Relaxed crystal structures

CrTaN (P4/nmm), relaxed in PBEsol:
{"group": "P4/nmm", "origin": 2, "cell": {"a": 2.991, "c": 7.287}, "sites": [["Ta", "2c", 0.25, 0.25, 0.6776], ["Cr", "2c", 0.25, 0.25, 0.0859], ["N", "2c", 0.25, 0.25, 0.365]]}

VCrGaN (Pnma), relaxed in r2SCAN:
{"group": "Pnma", "cell": {"a": 12.888, "b": 2.926, "c": 4.956}, "sites": [["Cr", "4c", 0.0902, 0.25, 0.09], ["V", "4c", 0.0848, 0.75, 0.5866], ["Ga", "4c", 0.2491, 0.25, 0.4212], ["N", "4c", 0.0002, 0.25, 0.7531]]}

V3CrGa2N2 (P3m1), relaxed in r2SCAN:
{"group": "P3m1", "cell": {"a": 2.874, "c": 13.051}, "sites": [["Cr", "1b", "1/3", "2/3", 0.09], ["V", "1c", "2/3", "1/3", 0.909], ["V", "1c", "2/3", "1/3", 0.585], ["V", "1b", "1/3", "2/3", 0.413], ["Ga", "1c", "2/3", "1/3", 0.2518], ["Ga", "1b", "1/3", "2/3", 0.747], ["N", "1a", 0, 0, 0.0033], ["N", "1a", 0, 0, 0.4998]]}

Ti11CrAl6N6 (P31m), relaxed in r2SCAN:
{"group": "P31m", "cell": {"a": 5.141, "c": 13.576}, "sites": [["Cr", "1a", 0, 0, 0.0875], ["Ti", "2b", "1/3", "2/3", 0.0846], ["Ti", "3c", 0.6702, 0, 0.915], ["Ti", "1a", 0, 0, 0.4143], ["Ti", "2b", "1/3", "2/3", 0.4121], ["Ti", "3c", 0.666, 0, 0.5852], ["Al", "3c", 0.676, 0, 0.2479], ["Al", "1a", 0, 0, 0.7501], ["Al", "2b", "1/3", "2/3", 0.7506], ["N", "3c", 0.3336, 0, 0.0015], ["N", "3c", 0.3341, 0, 0.4992]]}

V5CrGa3N3 (P31m), relaxed in r2SCAN:
{"group": "P31m", "cell": {"a": 4.993, "c": 12.872}, "sites": [["V", "1a", 0, 0, 0.087], ["Cr", "2b", "1/3", "2/3", 0.0982], ["V", "3c", 0.6613, 0, 0.9195], ["V", "1a", 0, 0, 0.4256], ["V", "2b", "1/3", "2/3", 0.4208], ["V", "3c", 0.6649, 0, 0.594], ["Ga", "3c", 0.6726, 0, 0.2584], ["Ga", "1a", 0, 0, 0.7576], ["Ga", "2b", "1/3", "2/3", 0.7572], ["N", "3c", 0.3344, 0, 0.0084], ["N", "3c", 0.3338, 0, 0.5088]]}

MnTh2N3 (Immm), relaxed in PBEsol:
{"group": "Immm", "cell": {"a": 3.73, "b": 3.529, "c": 12.687}, "sites": [["Th", "4i", 0, 0, 0.3547], ["Mn", "2a", 0, 0, 0], ["N", "4i", 0, 0, 0.1633], ["N", "2b", 0.5, 0, 0]]}

CrTh2N3 (Immm), relaxed in PBEsol:
{"group": "Immm", "cell": {"a": 3.816, "b": 3.487, "c": 12.716}, "sites": [["Th", "4i", 0, 0, 0.3554], ["Cr", "2a", 0, 0, 0], ["N", "4i", 0, 0, 0.164], ["N", "2b", 0.5, 0, 0]]}

V11MnGa6N6 (P31m), relaxed in r2SCAN:
{"group": "P31m", "cell": {"a": 5.023, "c": 12.867}, "sites": [["Mn", "1a", 0, 0, 0.0944], ["V", "2b", "1/3", "2/3", 0.0835], ["V", "3c", 0.6719, 0, 0.9139], ["V", "1a", 0, 0, 0.4127], ["V", "2b", "1/3", "2/3", 0.416], ["V", "3c", 0.6647, 0, 0.5859], ["Ga", "3c", 0.6586, 0, 0.2511], ["Ga", "1a", 0, 0, 0.7482], ["Ga", "2b", "1/3", "2/3", 0.75], ["N", "3c", 0.3365, 0, 0.0003], ["N", "3c", 0.331, 0, 0.5004]]}

V5CrGa3N3 (C2/m), relaxed in r2SCAN:
{"group": "C2/m", "cell": {"a": 14.888, "b": 2.901, "c": 12.958, "beta": 89.87}, "sites": [["Cr", "4i", 0.2803, 0, 0.09], ["V", "4i", 0.6113, 0, 0.0853], ["V", "4i", 0.9447, 0, 0.0862], ["V", "4i", 0.2784, 0, 0.4132], ["V", "4i", 0.6117, 0, 0.4126], ["V", "4i", 0.9458, 0, 0.413], ["Ga", "4i", 0.3893, 0, 0.2506], ["Ga", "4i", 0.7219, 0, 0.2504], ["Ga", "4i", 0.0556, 0, 0.2482], ["N", "2b", 0, 0.5, 0], ["N", "4i", 0.1674, 0, 0.0007], ["N", "2d", 0, 0.5, 0.5], ["N", "4i", 0.1667, 0, 0.5001]]}

V5CrGa3N3 (P3m1), relaxed in r2SCAN:
{"group": "P3m1", "cell": {"a": 2.902, "c": 19.589}, "sites": [["V", "1b", "1/3", "2/3", 0], ["N", "1a", 0, 0, 0.0573], ["V", "1c", "2/3", "1/3", 0.1145], ["Ga", "1b", "1/3", "2/3", 0.2227], ["V", "1c", "2/3", "1/3", 0.3316], ["N", "1a", 0, 0, 0.3884], ["V", "1b", "1/3", "2/3", 0.45], ["N", "1c", "2/3", "1/3", 0.5118], ["V", "1a", 0, 0, 0.5684], ["Ga", "1b", "1/3", "2/3", 0.6762], ["Cr", "1a", 0, 0, 0.7838], ["Ga", "1c", "2/3", "1/3", 0.8925]]}
